Relaxed surfaces of TaAlGa2 (I4/mmm)

Miller indices refer to the conventional cell with roughly a = 3.8 Å, c = 8.7 Å. A slab's termination, or an adsorbate's site, needn't be the most stable one. Unless it was free, the lattice is the bulk crystal's, which may come from another functional.

A (112) slab with C added as an adsorbate (4 Al, 1 C, 8 Ga and 4 Ta atoms), relaxed in RPBE with the first 8 atoms held:
17
Lattice="5.1293 0 0 0 5.4773 0 0 0 21.8468" pbc="T T F"
Al 0.035 2.739 5.901
Ga 2.534 1.299 6.105
Ga 2.534 4.179 6.105
Ta 5.044 0 6.374
Ta 3.675 2.739 8.394
Ga 1.081 1.383 8.505
Ga 1.081 4.094 8.505
Al 3.537 0 8.582
Al 2.355 2.691 10.755
Ga 4.765 4.109 10.818
Ga 4.824 1.331 10.877
Ta 2.2 5.424 10.979
Ta 0.858 2.967 13.06
Ga 3.295 1.517 13.188
Ga 3.3 4.163 13.341
Al 0.749 0.303 13.629
C 5.038 4.138 14.315

A (112) slab with C added as an adsorbate (4 Al, 1 C, 8 Ga and 4 Ta atoms), relaxed in RPBE with the first 8 atoms held:
17
Lattice="5.1293 0 0 0 5.4773 0 0 0 21.8468" pbc="T T F"
Al 0.035 2.739 5.901
Ga 2.534 1.299 6.105
Ga 2.534 4.179 6.105
Ta 5.044 0 6.374
Ta 3.675 2.739 8.394
Ga 1.081 1.383 8.505
Ga 1.081 4.094 8.505
Al 3.537 0 8.582
Ga 4.822 1.353 10.772
Al 2.376 2.763 10.832
Ga 4.799 4.159 10.849
Ta 2.196 0.022 10.948
Ga 3.489 1.334 13.125
Ta 0.826 2.806 13.076
Ga 3.475 4.067 13.377
Al 0.89 0.149 13.778
C 1.71 3.951 14.394

A (112) slab with C added as an adsorbate (4 Al, 1 C, 8 Ga and 4 Ta atoms), relaxed in RPBE with the first 8 atoms held:
17
Lattice="5.1293 0 0 0 5.4773 0 0 0 21.8468" pbc="T T F"
Al 0.035 2.739 5.901
Ga 2.534 1.299 6.105
Ga 2.534 4.179 6.105
Ta 5.044 0 6.374
Ta 3.675 2.739 8.394
Ga 1.081 1.383 8.505
Ga 1.081 4.094 8.505
Al 3.537 0 8.582
Al 2.313 2.866 10.725
Ga 4.692 1.397 10.802
Ga 4.782 4.134 10.91
Ta 2.142 0.127 10.996
Ta 0.991 2.257 12.952
C 1.965 0.483 13.213
Ga 2.972 4.081 13.323
Al 0.349 4.878 13.608
Ga 3.681 1.479 13.66

A (112) slab (4 Al, 8 Ga and 4 Ta atoms), relaxed in RPBE with the first 8 atoms held:
16
Lattice="5.1293 0 0 0 5.4773 0 0 0 21.8468" pbc="T T F"
Al 0.035 2.739 5.901
Ga 2.534 1.299 6.105
Ga 2.534 4.179 6.105
Ta 5.044 0 6.374
Ta 3.675 2.739 8.394
Ga 1.081 1.383 8.505
Ga 1.081 4.094 8.505
Al 3.537 0 8.582
Ga 4.8 1.347 10.844
Al 2.346 2.733 10.772
Ga 4.799 4.116 10.84
Ta 2.205 5.471 10.954
Ta 0.834 2.735 12.979
Ga 3.345 1.43 13.25
Ga 3.352 4.03 13.248
Al 0.739 5.472 13.457
